Relaxed structures from a DFT study of AlCl3I adsorbed on Al-terminated θ-CuAl2(001)

They can include metastable forms and reference structures, such as a clean host or a free molecule. Learned potentials proposed many of the starting structures, and made any amorphous part.

A slab (Al65Cl3Cu24I), relaxed in rev-vdW-DF2 with the first 48 atoms held:
93
Lattice="12.0884 0 0 0 12.0884 0 0 0 25" pbc="T T F"
Al 3.979 0.957 6
Al 10.023 0.957 6
Al 0.957 2.065 6
Al 7.001 2.065 6
Al 5.088 3.979 6
Al 11.132 3.979 6
Al 2.065 5.088 6
Al 8.11 5.088 6
Al 3.979 7.001 6
Al 10.023 7.001 6
Al 0.957 8.11 6
Al 7.001 8.11 6
Al 5.088 10.023 6
Al 11.132 10.023 6
Al 2.065 11.132 6
Al 8.11 11.132 6
Cu 0 0 7.218
Cu 6.044 0 7.218
Cu 3.022 3.022 7.218
Cu 9.066 3.022 7.218
Cu 0 6.044 7.218
Cu 6.044 6.044 7.218
Cu 3.022 9.066 7.218
Cu 9.066 9.066 7.218
Al 2.065 0.957 8.435
Al 8.11 0.957 8.435
Al 5.088 2.065 8.435
Al 11.132 2.065 8.435
Al 0.957 3.979 8.435
Al 7.001 3.979 8.435
Al 3.979 5.088 8.435
Al 10.023 5.088 8.435
Al 2.065 7.001 8.435
Al 8.11 7.001 8.435
Al 5.088 8.11 8.435
Al 11.132 8.11 8.435
Al 0.957 10.023 8.435
Al 7.001 10.023 8.435
Al 3.979 11.132 8.435
Al 10.023 11.132 8.435
Cu 0 0 9.653
Cu 6.044 0 9.653
Cu 3.022 3.022 9.653
Cu 9.066 3.022 9.653
Cu 0 6.044 9.653
Cu 6.044 6.044 9.653
Cu 3.022 9.066 9.653
Cu 9.066 9.066 9.653
Al 3.965 0.953 10.814
Al 10.016 0.953 10.823
Al 0.941 2.094 10.815
Al 6.973 2.093 10.809
Al 5.071 3.995 10.82
Al 11.142 3.976 10.805
Al 8.113 5.101 10.814
Al 10.012 6.981 10.814
Al 0.957 8.11 10.807
Al 6.973 8.125 10.815
Al 5.09 10.012 10.805
Al 11.146 10.008 10.8
Al 2.085 11.143 10.814
Al 8.113 11.138 10.823
Al 2.076 5.095 10.895
Al 3.971 6.99 10.895
Cu 0.002 0.017 12.12
Cu 6.039 0.026 12.117
Cu 2.987 3.032 12.116
Cu 9.04 3.027 12.117
Cu 6.035 6.079 12.116
Cu 9.049 9.064 12.12
Cu 0.021 6.032 12.151
Cu 3.034 9.045 12.15
Al 11.191 2.168 13.048
Al 6.898 9.963 13.048
Al 2.122 0.909 13.092
Al 8.15 0.916 13.088
Al 5.086 2.119 13.107
Al 6.948 3.981 13.107
Al 3.969 5.097 13.13
Al 10.019 5.083 13.125
Al 8.157 6.945 13.092
Al 11.136 8.154 13.076
Al 0.913 10.019 13.076
Al 3.983 11.135 13.125
Al 10.002 11.152 13.101
Al 0.979 3.991 13.322
Al 1.919 7.148 13.274
Al 5.075 8.087 13.323
Cl 1.435 4.082 15.554
Al 3.341 5.724 15.599
Cl 1.7 7.366 15.643
Cl 4.985 7.63 15.554
I 4.229 4.836 17.788

A slab (Al65Cl3Cu24I), relaxed in rev-vdW-DF2 with the first 48 atoms held:
93
Lattice="12.0884 0 0 0 12.0884 0 0 0 25" pbc="T T F"
Al 3.979 0.957 6
Al 10.023 0.957 6
Al 0.957 2.065 6
Al 7.001 2.065 6
Al 5.088 3.979 6
Al 11.132 3.979 6
Al 2.065 5.088 6
Al 8.11 5.088 6
Al 3.979 7.001 6
Al 10.023 7.001 6
Al 0.957 8.11 6
Al 7.001 8.11 6
Al 5.088 10.023 6
Al 11.132 10.023 6
Al 2.065 11.132 6
Al 8.11 11.132 6
Cu 0 0 7.218
Cu 6.044 0 7.218
Cu 3.022 3.022 7.218
Cu 9.066 3.022 7.218
Cu 0 6.044 7.218
Cu 6.044 6.044 7.218
Cu 3.022 9.066 7.218
Cu 9.066 9.066 7.218
Al 2.065 0.957 8.435
Al 8.11 0.957 8.435
Al 5.088 2.065 8.435
Al 11.132 2.065 8.435
Al 0.957 3.979 8.435
Al 7.001 3.979 8.435
Al 3.979 5.088 8.435
Al 10.023 5.088 8.435
Al 2.065 7.001 8.435
Al 8.11 7.001 8.435
Al 5.088 8.11 8.435
Al 11.132 8.11 8.435
Al 0.957 10.023 8.435
Al 7.001 10.023 8.435
Al 3.979 11.132 8.435
Al 10.023 11.132 8.435
Cu 0 0 9.653
Cu 6.044 0 9.653
Cu 3.022 3.022 9.653
Cu 9.066 3.022 9.653
Cu 0 6.044 9.653
Cu 6.044 6.044 9.653
Cu 3.022 9.066 9.653
Cu 9.066 9.066 9.653
Al 3.959 0.939 10.8
Al 10.015 0.937 10.813
Al 0.943 2.086 10.802
Al 6.986 2.079 10.813
Al 5.09 3.975 10.829
Al 11.141 3.979 10.815
Al 2.066 5.118 10.797
Al 8.127 5.107 10.8
Al 3.95 6.999 10.794
Al 10.027 7.008 10.841
Al 0.946 8.118 10.815
Al 6.979 8.122 10.805
Al 5.085 10.012 10.816
Al 11.156 9.998 10.802
Al 2.058 11.128 10.842
Al 8.127 11.135 10.818
Cu 0.011 0.003 12.117
Cu 9.067 3.009 12.12
Cu 3.025 3.05 12.119
Cu 6.018 6.039 12.119
Cu 12.074 6.078 12.149
Cu 9.063 9.053 12.128
Cu 6.055 12.084 12.122
Cu 2.984 9.078 12.151
Al 3.838 5.231 13.03
Al 8.168 0.897 13.085
Al 2.108 0.959 13.078
Al 5.113 2.089 13.096
Al 11.177 2.104 13.088
Al 6.971 3.946 13.093
Al 0.932 3.978 13.094
Al 9.973 5.103 13.091
Al 8.109 6.95 13.076
Al 5.075 8.121 13.102
Al 6.948 9.966 13.085
Al 10.03 11.129 13.107
Al 3.957 11.183 13.093
Al 11.12 8.147 13.2
Al 0.897 10.02 13.18
Al 1.963 7.095 13.271
Cl 10.553 7.893 15.746
Cl 1.858 7.057 15.827
I 1.071 10.773 16.113
Al 0.357 8.386 16.747
Cl 0.23 8.078 18.82

A slab (Al65Cl3Cu24I), relaxed in rev-vdW-DF2 with the first 48 atoms held:
93
Lattice="12.0884 0 0 0 12.0884 0 0 0 25" pbc="T T F"
Al 3.979 0.957 6
Al 10.023 0.957 6
Al 0.957 2.065 6
Al 7.001 2.065 6
Al 5.088 3.979 6
Al 11.132 3.979 6
Al 2.065 5.088 6
Al 8.11 5.088 6
Al 3.979 7.001 6
Al 10.023 7.001 6
Al 0.957 8.11 6
Al 7.001 8.11 6
Al 5.088 10.023 6
Al 11.132 10.023 6
Al 2.065 11.132 6
Al 8.11 11.132 6
Cu 0 0 7.218
Cu 6.044 0 7.218
Cu 3.022 3.022 7.218
Cu 9.066 3.022 7.218
Cu 0 6.044 7.218
Cu 6.044 6.044 7.218
Cu 3.022 9.066 7.218
Cu 9.066 9.066 7.218
Al 2.065 0.957 8.435
Al 8.11 0.957 8.435
Al 5.088 2.065 8.435
Al 11.132 2.065 8.435
Al 0.957 3.979 8.435
Al 7.001 3.979 8.435
Al 3.979 5.088 8.435
Al 10.023 5.088 8.435
Al 2.065 7.001 8.435
Al 8.11 7.001 8.435
Al 5.088 8.11 8.435
Al 11.132 8.11 8.435
Al 0.957 10.023 8.435
Al 7.001 10.023 8.435
Al 3.979 11.132 8.435
Al 10.023 11.132 8.435
Cu 0 0 9.653
Cu 6.044 0 9.653
Cu 3.022 3.022 9.653
Cu 9.066 3.022 9.653
Cu 0 6.044 9.653
Cu 6.044 6.044 9.653
Cu 3.022 9.066 9.653
Cu 9.066 9.066 9.653
Al 3.974 0.951 10.824
Al 10.011 0.95 10.813
Al 0.933 2.089 10.812
Al 6.987 2.094 10.817
Al 5.098 3.975 10.802
Al 11.119 3.991 10.816
Al 2.072 5.1 10.813
Al 3.971 6.981 10.815
Al 0.928 8.123 10.817
Al 7.004 8.107 10.821
Al 5.105 10.005 10.792
Al 11.136 10.012 10.802
Al 2.07 11.136 10.824
Al 8.129 11.14 10.814
Al 8.122 5.093 10.896
Al 10.018 6.988 10.896
Cu -0.001 0.024 12.119
Cu 6.05 0.019 12.119
Cu 2.999 3.023 12.119
Cu 9.034 3.029 12.114
Cu 12.082 6.077 12.114
Cu 3.003 9.06 12.12
Cu 6.068 6.029 12.152
Cu 9.082 9.043 12.152
Al 5.154 2.175 13.047
Al 0.847 9.957 13.048
Al 2.121 0.901 13.085
Al 8.175 0.902 13.09
Al 11.132 2.117 13.107
Al 0.906 3.979 13.108
Al 3.985 5.075 13.131
Al 10.029 5.082 13.142
Al 2.12 6.934 13.09
Al 5.093 8.154 13.079
Al 6.957 10.018 13.079
Al 3.976 11.134 13.108
Al 10.035 11.126 13.13
Al 7.037 3.991 13.338
Al 8 7.111 13.261
Al 11.119 8.072 13.338
Cl 7.539 4.017 15.565
Al 9.442 5.667 15.639
Cl 11.095 7.572 15.563
I 7.539 7.573 16.001
Cl 10.263 4.847 17.426

A slab (Al65Cl3Cu24I), relaxed in rev-vdW-DF2 with the first 48 atoms held:
93
Lattice="12.0884 0 0 0 12.0884 0 0 0 25" pbc="T T F"
Al 3.979 0.957 6
Al 10.023 0.957 6
Al 0.957 2.065 6
Al 7.001 2.065 6
Al 5.088 3.979 6
Al 11.132 3.979 6
Al 2.065 5.088 6
Al 8.11 5.088 6
Al 3.979 7.001 6
Al 10.023 7.001 6
Al 0.957 8.11 6
Al 7.001 8.11 6
Al 5.088 10.023 6
Al 11.132 10.023 6
Al 2.065 11.132 6
Al 8.11 11.132 6
Cu 0 0 7.218
Cu 6.044 0 7.218
Cu 3.022 3.022 7.218
Cu 9.066 3.022 7.218
Cu 0 6.044 7.218
Cu 6.044 6.044 7.218
Cu 3.022 9.066 7.218
Cu 9.066 9.066 7.218
Al 2.065 0.957 8.435
Al 8.11 0.957 8.435
Al 5.088 2.065 8.435
Al 11.132 2.065 8.435
Al 0.957 3.979 8.435
Al 7.001 3.979 8.435
Al 3.979 5.088 8.435
Al 10.023 5.088 8.435
Al 2.065 7.001 8.435
Al 8.11 7.001 8.435
Al 5.088 8.11 8.435
Al 11.132 8.11 8.435
Al 0.957 10.023 8.435
Al 7.001 10.023 8.435
Al 3.979 11.132 8.435
Al 10.023 11.132 8.435
Cu 0 0 9.653
Cu 6.044 0 9.653
Cu 3.022 3.022 9.653
Cu 9.066 3.022 9.653
Cu 0 6.044 9.653
Cu 6.044 6.044 9.653
Cu 3.022 9.066 9.653
Cu 9.066 9.066 9.653
Al 3.957 0.938 10.802
Al 10.014 0.942 10.813
Al 0.941 2.087 10.803
Al 6.985 2.082 10.81
Al 5.089 3.977 10.828
Al 11.14 3.982 10.818
Al 2.067 5.117 10.797
Al 8.129 5.11 10.802
Al 3.95 6.999 10.796
Al 10.028 7.011 10.841
Al 0.947 8.119 10.811
Al 6.979 8.125 10.803
Al 5.084 10.015 10.818
Al 11.157 9.998 10.806
Al 2.055 11.127 10.84
Al 8.125 11.14 10.814
Cu 0.008 0.001 12.122
Cu 3.023 3.046 12.12
Cu 9.068 3.017 12.121
Cu 6.021 6.043 12.12
Cu 12.075 6.079 12.15
Cu 2.988 9.079 12.149
Cu 9.065 9.058 12.122
Cu 6.05 12.087 12.121
Al 3.841 5.225 13.024
Al 8.152 0.915 13.089
Al 2.106 0.954 13.079
Al 5.116 2.094 13.092
Al 11.177 2.107 13.087
Al 0.934 3.979 13.097
Al 6.973 3.95 13.093
Al 9.975 5.112 13.097
Al 8.111 6.96 13.079
Al 5.086 8.131 13.097
Al 6.958 9.977 13.086
Al 10.007 11.148 13.091
Al 3.955 11.18 13.097
Al 11.126 8.155 13.196
Al 0.904 10.02 13.185
Al 1.969 7.098 13.265
Cl 10.471 8.147 15.774
Cl 0.919 10.672 15.762
I 2 7.055 16.194
Al 0.221 8.841 16.75
Cl 12.028 9.13 18.811

A slab (Al65Cl3Cu24I), relaxed in rev-vdW-DF2 with the first 48 atoms held:
93
Lattice="12.0884 0 0 0 12.0884 0 0 0 25" pbc="T T F"
Al 3.979 0.957 6
Al 10.023 0.957 6
Al 0.957 2.065 6
Al 7.001 2.065 6
Al 5.088 3.979 6
Al 11.132 3.979 6
Al 2.065 5.088 6
Al 8.11 5.088 6
Al 3.979 7.001 6
Al 10.023 7.001 6
Al 0.957 8.11 6
Al 7.001 8.11 6
Al 5.088 10.023 6
Al 11.132 10.023 6
Al 2.065 11.132 6
Al 8.11 11.132 6
Cu 0 0 7.218
Cu 6.044 0 7.218
Cu 3.022 3.022 7.218
Cu 9.066 3.022 7.218
Cu 0 6.044 7.218
Cu 6.044 6.044 7.218
Cu 3.022 9.066 7.218
Cu 9.066 9.066 7.218
Al 2.065 0.957 8.435
Al 8.11 0.957 8.435
Al 5.088 2.065 8.435
Al 11.132 2.065 8.435
Al 0.957 3.979 8.435
Al 7.001 3.979 8.435
Al 3.979 5.088 8.435
Al 10.023 5.088 8.435
Al 2.065 7.001 8.435
Al 8.11 7.001 8.435
Al 5.088 8.11 8.435
Al 11.132 8.11 8.435
Al 0.957 10.023 8.435
Al 7.001 10.023 8.435
Al 3.979 11.132 8.435
Al 10.023 11.132 8.435
Cu 0 0 9.653
Cu 6.044 0 9.653
Cu 3.022 3.022 9.653
Cu 9.066 3.022 9.653
Cu 0 6.044 9.653
Cu 6.044 6.044 9.653
Cu 3.022 9.066 9.653
Cu 9.066 9.066 9.653
Al 3.958 0.957 10.801
Al 10.032 0.965 10.826
Al 6.995 2.08 10.817
Al 5.087 3.973 10.83
Al 11.166 3.996 10.835
Al 2.04 5.072 10.849
Al 8.124 5.088 10.793
Al 3.94 6.972 10.775
Al 10.013 6.973 10.793
Al 0.956 8.109 10.847
Al 6.981 8.106 10.832
Al 5.078 10.013 10.832
Al 11.152 10.013 10.787
Al 8.126 11.144 10.81
Al 2.072 11.16 10.79
Al 0.979 2.084 10.853
Cu 0.021 0.052 12.123
Cu 3.022 3.013 12.141
Cu 6.044 6.029 12.128
Cu 0.009 6.061 12.135
Cu 9.041 9.049 12.12
Cu 2.99 9.072 12.131
Cu 6.042 12.078 12.125
Cu 9.103 3.044 12.15
Al 11.296 2.236 13.013
Al 8.25 6.833 13.029
Al 3.832 11.278 13.023
Al 8.167 0.902 13.089
Al 5.115 2.078 13.114
Al 6.989 3.936 13.107
Al 3.878 5.215 13.05
Al 5.05 8.093 13.118
Al 11.141 8.167 13.075
Al 6.919 9.945 13.081
Al 0.901 10.054 13.086
Al 10.033 11.128 13.105
Al 1.991 7.103 13.328
Al 1.97 1.071 13.439
Al 1.179 4.153 13.383
Al 10.165 5.02 13.371
Cl 1.614 1.261 15.582
Cl 10.524 4.908 15.722
Al 0.78 4.791 15.838
I 1.41 7.474 16.008
Cl 1.181 4.123 17.81
